Relaxed point defects in In2AlN3 (Cmc21)

Each is one defect in a periodic cell, named by the atoms that it adds and removes. Nearby atoms may have rearranged, and its site needn't be the most stable one. Unless it was free, the lattice is the bulk crystal's, which may come from another functional.

Co in place of one Al atom (Al11CoIn24N36, atomic moments summing to 3.6 μB), loosely relaxed in r2SCAN:
72
Lattice="10.2064 0 0 0 0 10.8834 5.1032 -8.8105 5.4417" pbc="T T T"
N 5.102 -0.772 0.811
In 3.451 -3.96 2.729
In 6.761 -3.956 2.727
Al 10.208 -3.873 2.709
In 1.658 -1.036 2.718
In 8.559 -1.021 2.724
Al 5.106 -0.933 2.707
N 8.668 -4.808 3.273
N 11.748 -4.807 3.273
N 3.57 -1.875 3.272
N 6.648 -1.869 3.271
N 5.107 -5.099 3.528
N 10.206 -2.167 3.533
Al 10.206 -7.878 5.424
In 6.764 -7.802 5.434
In 13.656 -7.798 5.441
Al 5.106 -4.933 5.422
In 8.554 -4.852 5.444
In 11.856 -4.853 5.444
Al 10.205 -2.002 5.429
In 3.45 -1.915 5.442
In 6.753 -1.912 5.443
N 8.665 -6.942 5.986
N 11.747 -6.942 5.983
N 3.561 -4.006 5.987
N 6.645 -4.001 5.99
N 1.54 -1.066 5.988
N 8.663 -1.072 5.994
N 5.112 -6.655 6.207
N 10.206 -3.707 6.255
N 5.101 -0.77 6.253
Al 5.102 -0.934 8.149
In 8.574 -6.886 8.157
In 11.847 -6.887 8.155
Co 5.111 -6.808 8.152
In 3.448 -3.956 8.159
In 6.749 -3.963 8.161
Al 10.205 -3.866 8.151
In 1.651 -1.02 8.161
In 8.554 -1.025 8.165
N 6.69 -7.763 8.703
N 13.733 -7.74 8.729
N 8.663 -4.8 8.712
N 11.746 -4.803 8.712
N 3.559 -1.866 8.71
N 6.643 -1.87 8.712
N 10.209 -8.041 8.975
N 5.089 -5.065 9.008
N 10.207 -2.162 8.976
Al 10.205 -7.875 10.869
In 6.751 -7.786 10.883
In 13.656 -7.791 10.898
Al 5.1 -4.932 10.897
In 8.551 -4.851 10.884
In 11.856 -4.852 10.885
Al 10.204 -2.005 10.873
In 3.452 -1.92 10.881
In 6.752 -1.917 10.884
N 8.662 -6.94 11.429
N 11.744 -6.94 11.435
N 3.553 -4.003 11.445
N 6.647 -4.001 11.443
N 1.542 -1.075 11.431
N 8.661 -1.073 11.438
N 5.102 -6.646 11.7
N 10.204 -3.711 11.697
In 8.558 -6.894 13.601
In 11.859 -6.893 13.607
Al 5.104 -6.808 13.596
N 6.649 -7.743 14.145
N 13.767 -7.746 14.149
N 10.207 -8.038 14.413

Co in place of one Al atom (Al11CoIn24N36, charge +2), relaxed in r2SCAN:
72
Lattice="10.2064 0 0 0 0 10.8834 5.1032 -8.8105 5.4417" pbc="T T T"
N 5.102 -0.772 0.806
In 3.452 -3.962 2.721
In 6.757 -3.961 2.72
Al 10.209 -3.875 2.701
In 1.646 -1.061 2.704
In 8.564 -1.063 2.705
Al 5.105 -0.928 2.695
N 8.663 -4.805 3.26
N 11.754 -4.805 3.26
N 3.558 -1.857 3.266
N 6.649 -1.859 3.265
N 10.208 -2.162 3.532
N 5.104 -5.109 3.562
Al 10.205 -7.881 5.425
In 6.787 -7.813 5.438
In 13.623 -7.817 5.438
In 8.559 -4.846 5.428
In 11.85 -4.846 5.428
Al 10.206 -1.999 5.428
In 3.454 -1.91 5.442
In 6.75 -1.907 5.442
Al 5.103 -4.893 5.451
N 8.663 -6.935 5.996
N 11.748 -6.937 5.995
N 3.55 -4.003 5.997
N 6.653 -3.999 5.995
N 1.543 -1.061 5.98
N 8.663 -1.059 5.979
N 5.1 -6.651 6.338
N 10.205 -3.705 6.251
N 5.101 -0.771 6.251
In 8.582 -6.861 8.148
In 11.835 -6.86 8.148
In 3.419 -3.946 8.147
In 6.79 -3.945 8.146
Al 10.207 -3.864 8.145
Al 5.104 -0.936 8.146
Co 5.106 -6.813 8.155
In 1.654 -1.027 8.163
In 8.556 -1.028 8.164
N 6.569 -7.695 8.689
N 13.848 -7.691 8.688
N 8.666 -4.805 8.72
N 11.748 -4.805 8.719
N 3.568 -1.883 8.714
N 6.642 -1.88 8.714
N 5.102 -5.185 8.946
N 10.209 -8.031 8.965
N 10.208 -2.161 8.97
Al 10.206 -7.88 10.869
In 6.749 -7.786 10.935
In 13.659 -7.786 10.937
Al 5.103 -4.968 10.91
In 8.559 -4.848 10.891
In 11.85 -4.848 10.891
Al 10.205 -2.004 10.865
In 3.458 -1.921 10.884
In 6.743 -1.922 10.884
N 8.657 -6.944 11.414
N 11.752 -6.943 11.42
N 3.567 -4.014 11.415
N 6.636 -4.016 11.416
N 1.541 -1.07 11.436
N 8.66 -1.072 11.436
N 5.102 -6.659 11.719
N 10.205 -3.704 11.694
In 8.563 -6.892 13.601
In 11.854 -6.892 13.605
Al 5.105 -6.813 13.619
N 6.65 -7.746 14.166
N 13.768 -7.746 14.166
N 10.206 -8.038 14.413

Co in place of one Al atom (Al11CoIn24N36, charge +4, atomic moments summing to 1.6 μB), relaxed in r2SCAN:
72
Lattice="10.2064 0 0 0 0 10.8834 5.1032 -8.8105 5.4417" pbc="T T T"
N 5.102 -0.774 0.806
In 3.451 -3.96 2.72
In 6.754 -3.968 2.717
Al 10.207 -3.878 2.693
In 1.649 -1.081 2.708
In 8.56 -1.086 2.705
Al 5.101 -0.929 2.692
N 8.662 -4.803 3.255
N 11.755 -4.803 3.258
N 3.559 -1.857 3.268
N 6.649 -1.861 3.266
N 10.206 -2.161 3.531
N 5.103 -5.108 3.563
Al 10.213 -7.885 5.427
In 6.803 -7.829 5.422
In 13.606 -7.827 5.424
Al 5.102 -4.873 5.443
In 8.563 -4.844 5.421
In 11.85 -4.844 5.425
Al 10.209 -2.003 5.426
In 3.453 -1.909 5.442
In 6.752 -1.904 5.44
N 8.659 -6.934 5.994
N 11.755 -6.933 6.001
N 3.549 -4.004 6.002
N 6.654 -4.001 6
N 1.543 -1.063 5.981
N 8.662 -1.063 5.977
N 10.204 -3.708 6.247
N 5.102 -0.775 6.251
N 5.106 -6.653 6.368
In 8.596 -6.857 8.145
In 11.824 -6.852 8.148
In 3.406 -3.929 8.143
In 6.799 -3.934 8.142
Al 10.206 -3.862 8.138
Al 5.095 -0.937 8.145
Co 5.108 -6.812 8.153
In 1.649 -1.029 8.163
In 8.553 -1.029 8.164
N 6.551 -7.676 8.677
N 13.876 -7.674 8.677
N 8.663 -4.806 8.723
N 11.751 -4.803 8.723
N 3.561 -1.88 8.721
N 6.639 -1.876 8.721
N 5.097 -5.203 8.94
N 10.212 -8.033 8.964
N 10.203 -2.161 8.973
Al 10.212 -7.884 10.865
Al 5.1 -4.971 10.923
In 8.565 -4.847 10.89
In 11.851 -4.845 10.89
Al 10.205 -2.006 10.865
In 3.46 -1.923 10.887
In 6.738 -1.924 10.887
In 6.754 -7.794 10.962
In 13.659 -7.791 10.967
N 8.658 -6.944 11.409
N 11.756 -6.94 11.414
N 3.569 -4.014 11.414
N 6.638 -4.018 11.409
N 1.54 -1.066 11.444
N 8.659 -1.066 11.442
N 5.105 -6.663 11.717
N 10.206 -3.704 11.691
In 8.562 -6.891 13.597
In 11.85 -6.889 13.602
Al 5.103 -6.81 13.621
N 6.651 -7.743 14.162
N 13.765 -7.744 14.164
N 10.206 -8.034 14.413

Co in place of one Al atom (Al11CoIn24N36, charge -2, atomic moments summing to 2.1 μB), loosely relaxed in r2SCAN:
72
Lattice="10.2064 0 0 0 0 10.8834 5.1032 -8.8105 5.4417" pbc="T T T"
N 5.099 -0.77 0.817
In 3.451 -3.959 2.729
In 6.764 -3.958 2.73
Al 10.208 -3.875 2.71
In 1.659 -1.016 2.724
In 8.556 -1.018 2.722
Al 5.105 -0.936 2.713
N 8.674 -4.81 3.277
N 11.747 -4.809 3.275
N 3.574 -1.88 3.273
N 6.641 -1.878 3.269
N 5.108 -5.098 3.517
N 10.211 -2.177 3.535
Al 10.204 -7.878 5.429
In 13.662 -7.792 5.447
Al 5.101 -4.941 5.41
In 8.549 -4.856 5.45
In 11.859 -4.855 5.448
Al 10.205 -2.005 5.427
In 3.445 -1.909 5.442
In 6.755 -1.908 5.438
In 6.742 -7.787 5.451
N 8.667 -6.944 5.985
N 11.739 -6.943 5.983
N 3.562 -3.998 5.981
N 6.638 -3.998 5.98
N 1.533 -1.071 5.995
N 8.666 -1.074 5.995
N 5.096 -6.646 6.166
N 10.204 -3.706 6.257
N 5.1 -0.766 6.26
Co 5.097 -6.786 8.145
In 8.558 -6.902 8.164
In 11.86 -6.902 8.163
In 3.468 -3.966 8.162
In 6.746 -3.963 8.16
Al 10.21 -3.869 8.151
In 1.653 -1.018 8.163
In 8.56 -1.022 8.162
Al 5.104 -0.932 8.153
N 6.701 -7.772 8.728
N 13.719 -7.773 8.724
N 8.672 -4.802 8.705
N 11.749 -4.803 8.706
N 3.561 -1.859 8.708
N 6.651 -1.857 8.709
N 10.21 -8.048 8.984
N 5.11 -5.02 9.021
N 10.212 -2.17 8.98
Al 10.205 -7.874 10.873
In 6.748 -7.783 10.871
In 13.657 -7.787 10.87
Al 5.102 -4.925 10.888
In 8.547 -4.856 10.878
In 11.86 -4.857 10.88
Al 10.206 -2.01 10.874
In 3.448 -1.92 10.88
In 6.751 -1.919 10.881
N 8.667 -6.939 11.441
N 11.739 -6.94 11.442
N 1.54 -1.079 11.428
N 8.66 -1.082 11.427
N 3.551 -4 11.45
N 6.649 -4 11.452
N 5.098 -6.636 11.704
N 10.204 -3.713 11.699
In 8.556 -6.897 13.607
In 11.862 -6.897 13.608
Al 5.104 -6.809 13.594
N 6.649 -7.743 14.144
N 13.77 -7.747 14.143
N 10.209 -8.042 14.421

Co in place of one Al atom (Al11CoIn24N36, charge -1, atomic moments summing to 2.8 μB), relaxed in r2SCAN:
72
Lattice="10.2064 0 0 0 0 10.8834 5.1032 -8.8105 5.4417" pbc="T T T"
N 5.102 -0.772 0.818
In 3.452 -3.957 2.728
In 6.762 -3.957 2.727
Al 10.212 -3.872 2.708
In 1.664 -1.024 2.717
In 8.549 -1.023 2.719
Al 5.107 -0.937 2.717
N 8.672 -4.805 3.274
N 11.749 -4.809 3.275
N 3.572 -1.882 3.275
N 6.641 -1.883 3.277
N 5.106 -5.093 3.511
N 10.209 -2.17 3.529
Al 10.203 -7.876 5.432
In 6.747 -7.789 5.447
In 13.662 -7.79 5.443
Al 5.101 -4.939 5.407
In 8.551 -4.858 5.446
In 11.858 -4.858 5.448
Al 10.203 -2.006 5.425
In 3.449 -1.91 5.443
In 6.753 -1.91 5.445
N 8.664 -6.942 5.988
N 11.743 -6.945 5.984
N 3.558 -4 5.982
N 6.643 -4.001 5.981
N 1.536 -1.075 5.992
N 8.665 -1.074 5.995
N 5.101 -6.646 6.143
N 10.205 -3.711 6.252
N 5.101 -0.768 6.261
Co 5.104 -6.796 8.147
Al 10.21 -3.87 8.148
In 8.563 -6.903 8.166
In 11.853 -6.903 8.162
In 3.461 -3.962 8.162
In 6.747 -3.962 8.16
In 1.653 -1.019 8.16
In 8.556 -1.019 8.161
Al 5.107 -0.931 8.157
N 6.724 -7.792 8.741
N 13.694 -7.789 8.739
N 8.669 -4.803 8.705
N 11.747 -4.806 8.707
N 3.559 -1.857 8.71
N 6.652 -1.86 8.713
N 10.208 -8.046 8.985
N 5.104 -4.995 9.025
N 10.207 -2.166 8.971
Al 10.202 -7.873 10.875
In 6.753 -7.785 10.879
In 13.656 -7.785 10.879
Al 5.101 -4.922 10.889
In 8.551 -4.854 10.878
In 11.858 -4.856 10.88
Al 10.203 -2.004 10.868
In 3.451 -1.918 10.882
In 6.752 -1.919 10.884
N 8.667 -6.934 11.445
N 11.739 -6.937 11.443
N 1.541 -1.078 11.423
N 8.66 -1.076 11.426
N 3.548 -3.999 11.451
N 6.654 -4.001 11.451
N 5.102 -6.64 11.7
N 10.205 -3.711 11.694
In 8.557 -6.894 13.611
In 11.86 -6.897 13.608
Al 5.107 -6.808 13.594
N 6.652 -7.747 14.142
N 13.767 -7.745 14.14
N 10.207 -8.037 14.421

Co in place of one Al atom (Al11CoIn24N36, charge +1, atomic moments summing to 4.5 μB), relaxed in r2SCAN:
72
Lattice="10.2064 0 0 0 0 10.8834 5.1032 -8.8105 5.4417" pbc="T T T"
N 5.101 -0.772 0.81
In 3.451 -3.96 2.723
In 6.76 -3.96 2.72
Al 10.208 -3.874 2.707
In 8.554 -1.052 2.716
In 1.654 -1.048 2.716
Al 5.104 -0.935 2.703
N 8.666 -4.806 3.269
N 11.751 -4.805 3.269
N 3.564 -1.868 3.271
N 6.644 -1.87 3.27
N 5.105 -5.101 3.534
N 10.208 -2.164 3.534
Al 10.206 -7.88 5.428
In 6.774 -7.804 5.431
In 13.635 -7.806 5.428
Al 5.102 -4.913 5.422
In 8.556 -4.85 5.439
In 11.854 -4.849 5.439
Al 10.207 -2.004 5.43
In 3.451 -1.913 5.443
In 6.75 -1.913 5.442
N 8.661 -6.941 5.993
N 11.749 -6.94 5.994
N 3.557 -4.005 5.992
N 6.645 -4.005 5.993
N 1.541 -1.067 5.988
N 8.662 -1.069 5.985
N 5.101 -6.648 6.247
N 10.205 -3.708 6.256
N 5.102 -0.772 6.254
Co 5.102 -6.808 8.148
Al 5.105 -0.932 8.149
In 8.576 -6.882 8.157
In 11.84 -6.881 8.158
In 3.434 -3.946 8.153
In 6.777 -3.947 8.153
Al 10.208 -3.868 8.15
In 1.652 -1.024 8.163
In 8.558 -1.026 8.161
N 6.647 -7.743 8.714
N 13.771 -7.744 8.714
N 8.667 -4.808 8.717
N 11.751 -4.808 8.716
N 3.564 -1.87 8.713
N 6.646 -1.87 8.712
N 10.208 -8.041 8.972
N 5.103 -5.094 8.98
N 10.208 -2.165 8.976
Al 10.206 -7.879 10.87
In 6.754 -7.79 10.917
In 13.654 -7.792 10.918
Al 5.102 -4.938 10.898
In 8.557 -4.85 10.889
In 11.854 -4.849 10.889
Al 10.205 -2.003 10.871
In 3.454 -1.918 10.883
In 6.748 -1.917 10.883
N 8.662 -6.941 11.424
N 11.747 -6.94 11.426
N 3.559 -4.005 11.432
N 6.645 -4.005 11.429
N 1.54 -1.066 11.436
N 8.662 -1.066 11.436
N 5.101 -6.647 11.699
N 10.205 -3.706 11.697
In 8.562 -6.891 13.601
In 11.855 -6.89 13.603
Al 5.105 -6.806 13.599
N 13.769 -7.744 14.149
N 6.649 -7.743 14.151
N 10.208 -8.036 14.416

Co in place of one Al atom (Al11CoIn24N36, charge +3, atomic moments summing to 0.8 μB), relaxed in r2SCAN:
72
Lattice="10.2064 0 0 0 0 10.8834 5.1032 -8.8105 5.4417" pbc="T T T"
N 5.103 -0.774 0.806
In 3.46 -3.964 2.722
In 6.763 -3.967 2.723
Al 10.213 -3.88 2.699
In 1.651 -1.078 2.708
In 8.563 -1.084 2.707
Al 5.107 -0.93 2.693
N 8.668 -4.808 3.257
N 11.761 -4.806 3.256
N 3.563 -1.859 3.268
N 6.651 -1.86 3.267
N 10.209 -2.164 3.533
N 5.11 -5.112 3.564
Al 10.21 -7.886 5.426
In 6.8 -7.826 5.422
In 13.616 -7.824 5.43
Al 5.113 -4.882 5.449
In 8.565 -4.845 5.424
In 11.855 -4.845 5.425
Al 10.21 -2.005 5.429
In 3.461 -1.914 5.443
In 6.753 -1.908 5.444
N 8.659 -6.937 5.996
N 11.752 -6.936 5.995
N 3.556 -4.01 6
N 6.662 -4 5.998
N 1.549 -1.066 5.976
N 8.668 -1.063 5.979
N 10.211 -3.709 6.249
N 5.105 -0.775 6.253
N 5.103 -6.655 6.357
In 8.595 -6.858 8.148
In 11.827 -6.855 8.143
In 3.417 -3.937 8.145
In 6.805 -3.936 8.142
Al 10.213 -3.866 8.141
Al 5.104 -0.937 8.147
Co 5.111 -6.814 8.156
In 1.656 -1.033 8.16
In 8.559 -1.033 8.164
N 6.562 -7.686 8.674
N 13.867 -7.673 8.68
N 8.669 -4.806 8.722
N 11.757 -4.806 8.723
N 3.568 -1.882 8.718
N 6.643 -1.878 8.721
N 5.101 -5.2 8.946
N 10.213 -8.034 8.965
N 10.21 -2.165 8.973
Al 10.212 -7.886 10.869
Al 5.109 -4.97 10.922
In 8.566 -4.847 10.892
In 11.856 -4.847 10.893
Al 10.207 -2.007 10.866
In 3.464 -1.924 10.886
In 6.742 -1.923 10.889
In 6.761 -7.795 10.956
In 13.664 -7.796 10.957
N 8.664 -6.943 11.409
N 11.759 -6.944 11.414
N 3.573 -4.017 11.414
N 6.643 -4.018 11.414
N 1.542 -1.068 11.442
N 8.663 -1.07 11.443
N 5.109 -6.665 11.715
N 10.209 -3.705 11.694
In 8.568 -6.892 13.598
In 11.857 -6.891 13.605
Al 5.108 -6.814 13.62
N 6.654 -7.748 14.16
N 13.77 -7.749 14.166
N 10.209 -8.036 14.413
